Relaxed structures: Hf2CSb

In Hf2CSb, every Sb atom was replaced by As or Bi. Each began in the structure of Hf2CSb, and the atoms and the lattice relaxed within its symmetry.

Hf2CSb (P63/mmc), relaxed in PBEsol (our DFT code):
{"group": "P6_3/mmc", "cell": {"a": 3.375, "c": 13.718}, "sites": [["C", "2a", 0, 0, 0], ["Hf", "4f", "1/3", "2/3", 0.587], ["Sb", "2c", "1/3", "2/3", 0.25]]}

Hf2CSb (P63/mmc), relaxed in vdW-DF-cx (VASP):
{"group": "P6_3/mmc", "cell": {"a": 3.387, "c": 13.732}, "sites": [["C", "2a", 0, 0, 0], ["Hf", "4f", "1/3", "2/3", 0.587], ["Sb", "2c", "1/3", "2/3", 0.25]]}

Hf2CSb (P63/mmc), relaxed in optPBE-vdW (VASP):
{"group": "P6_3/mmc", "cell": {"a": 3.438, "c": 13.814}, "sites": [["C", "2a", 0, 0, 0], ["Hf", "4f", "1/3", "2/3", 0.5866], ["Sb", "2c", "1/3", "2/3", 0.25]]}

Hf2CSb (P63/mmc), relaxed in TPSS (VASP):
{"group": "P6_3/mmc", "cell": {"a": 3.4, "c": 13.801}, "sites": [["C", "2a", 0, 0, 0], ["Hf", "4f", "1/3", "2/3", 0.5869], ["Sb", "2c", "1/3", "2/3", 0.25]]}

Hf2CSb (P63/mmc), relaxed in HSE06 (our DFT code):
{"group": "P6_3/mmc", "cell": {"a": 3.408, "c": 13.746}, "sites": [["C", "2a", 0, 0, 0], ["Hf", "4f", "1/3", "2/3", 0.5869], ["Sb", "2c", "1/3", "2/3", 0.25]]}

Hf2CAs (P63/mmc), relaxed in PBEsol (our DFT code):
{"group": "P6_3/mmc", "cell": {"a": 3.395, "c": 12.383}, "sites": [["As", "2c", "1/3", "2/3", 0.25], ["C", "2a", 0, 0, 0], ["Hf", "4f", "1/3", "2/3", 0.599]]}

Hf2CAs (P63/mmc), relaxed in vdW-DF-cx (VASP):
{"group": "P6_3/mmc", "cell": {"a": 3.407, "c": 12.404}, "sites": [["As", "2c", "1/3", "2/3", 0.25], ["C", "2a", 0, 0, 0], ["Hf", "4f", "1/3", "2/3", 0.5989]]}

Hf2CAs (P63/mmc), relaxed in optPBE-vdW (VASP):
{"group": "P6_3/mmc", "cell": {"a": 3.458, "c": 12.447}, "sites": [["As", "2c", "1/3", "2/3", 0.25], ["C", "2a", 0, 0, 0], ["Hf", "4f", "1/3", "2/3", 0.5993]]}

Hf2CAs (P63/mmc), relaxed in TPSS (VASP):
{"group": "P6_3/mmc", "cell": {"a": 3.426, "c": 12.441}, "sites": [["As", "2c", "1/3", "2/3", 0.25], ["C", "2a", 0, 0, 0], ["Hf", "4f", "1/3", "2/3", 0.599]]}

Hf2CAs (P63/mmc), relaxed in HSE06 (our DFT code):
{"group": "P6_3/mmc", "cell": {"a": 3.441, "c": 12.33}, "sites": [["As", "2c", "1/3", "2/3", 0.25], ["C", "2a", 0, 0, 0], ["Hf", "4f", "1/3", "2/3", 0.6002]]}

Hf2CBi (P63/mmc), relaxed in PBEsol (our DFT code):
{"group": "P6_3/mmc", "cell": {"a": 3.405, "c": 14.118}, "sites": [["Bi", "2c", "1/3", "2/3", 0.25], ["C", "2a", 0, 0, 0], ["Hf", "4f", "1/3", "2/3", 0.5826]]}

Hf2CBi (P63/mmc), relaxed in vdW-DF-cx (VASP):
{"group": "P6_3/mmc", "cell": {"a": 3.415, "c": 14.131}, "sites": [["Bi", "2c", "1/3", "2/3", 0.25], ["C", "2a", 0, 0, 0], ["Hf", "4f", "1/3", "2/3", 0.5826]]}

Hf2CBi (P63/mmc), relaxed in optPBE-vdW (VASP):
{"group": "P6_3/mmc", "cell": {"a": 3.46, "c": 14.261}, "sites": [["Bi", "2c", "1/3", "2/3", 0.25], ["C", "2a", 0, 0, 0], ["Hf", "4f", "1/3", "2/3", 0.582]]}

Hf2CBi (P63/mmc), relaxed in TPSS (VASP):
{"group": "P6_3/mmc", "cell": {"a": 3.43, "c": 14.212}, "sites": [["Bi", "2c", "1/3", "2/3", 0.25], ["C", "2a", 0, 0, 0], ["Hf", "4f", "1/3", "2/3", 0.5823]]}

Hf2CBi (P63/mmc), relaxed in HSE06 (our DFT code):
{"group": "P6_3/mmc", "cell": {"a": 3.439, "c": 14.106}, "sites": [["Bi", "2c", "1/3", "2/3", 0.25], ["C", "2a", 0, 0, 0], ["Hf", "4f", "1/3", "2/3", 0.5828]]}

Hf2CAs (P63/mmc), held on the lattice of Hf2CSb, relaxed in r2SCAN (our DFT code):
{"group": "P6_3/mmc", "cell": {"a": 3.424, "c": 13.667}, "sites": [["As", "2c", "1/3", "2/3", 0.25], ["C", "2a", 0, 0, 0], ["Hf", "4f", "1/3", "2/3", 0.5933]]}

Hf2CAs (P63/mmc), held on the lattice of Hf2CSb, relaxed in PBEsol (our DFT code):
{"group": "P6_3/mmc", "cell": {"a": 3.375, "c": 13.718}, "sites": [["As", "2c", "1/3", "2/3", 0.25], ["C", "2a", 0, 0, 0], ["Hf", "4f", "1/3", "2/3", 0.5927]]}

Hf2CAs (P63/mmc), held on the lattice of Hf2CSb, relaxed in vdW-DF-cx (VASP):
{"group": "P6_3/mmc", "cell": {"a": 3.387, "c": 13.733}, "sites": [["As", "2c", "1/3", "2/3", 0.25], ["C", "2a", 0, 0, 0], ["Hf", "4f", "1/3", "2/3", 0.5926]]}

Hf2CAs (P63/mmc), held on the lattice of Hf2CSb, relaxed in optPBE-vdW (VASP):
{"group": "P6_3/mmc", "cell": {"a": 3.438, "c": 13.815}, "sites": [["As", "2c", "1/3", "2/3", 0.25], ["C", "2a", 0, 0, 0], ["Hf", "4f", "1/3", "2/3", 0.5922]]}

Hf2CAs (P63/mmc), held on the lattice of Hf2CSb, relaxed in TPSS (VASP):
{"group": "P6_3/mmc", "cell": {"a": 3.399, "c": 13.802}, "sites": [["As", "2c", "1/3", "2/3", 0.25], ["C", "2a", 0, 0, 0], ["Hf", "4f", "1/3", "2/3", 0.5924]]}

Hf2CAs (P63/mmc), held on the lattice of Hf2CSb, relaxed in HSE06 (our DFT code):
{"group": "P6_3/mmc", "cell": {"a": 3.408, "c": 13.75}, "sites": [["As", "2c", "1/3", "2/3", 0.25], ["C", "2a", 0, 0, 0], ["Hf", "4f", "1/3", "2/3", 0.593]]}
